Relaxed point defects in CoAl2CuPt4 (Amm2)

Each is one defect in a periodic cell, named by the atoms that it adds and removes. Nearby atoms may have rearranged, and its site needn't be the most stable one. Unless it was free, the lattice is the bulk crystal's, which may come from another functional.

One interstitial H atom (Al4Co2Cu2HPt8, net moment 4.1 μB), relaxed in r2SCAN with the lattice free:
17
Lattice="-0.0334 0 -5.6429 -0.0334 -7.0693 -5.6429 -5.5162 17.6733 14.0742" pbc="T T T"
Pt -1.425 -1.747 -5.587
Pt -1.42 -1.682 -2.768
Pt -1.42 1.716 -2.768
Al -2.878 3.552 -1.489
H -1.261 3.552 -0.157
Pt -1.391 1.781 0.056
Al -2.817 7.087 1.394
Cu -2.808 3.552 1.555
Pt -4.195 8.75 2.862
Co -5.565 10.621 4.181
Cu -2.789 7.087 4.357
Pt -4.178 8.955 5.683
Pt -4.178 12.287 5.683
Co -5.542 14.156 6.978
Al -5.542 10.621 7.127
Pt -4.161 12.493 8.505
Al -5.501 14.156 10.037
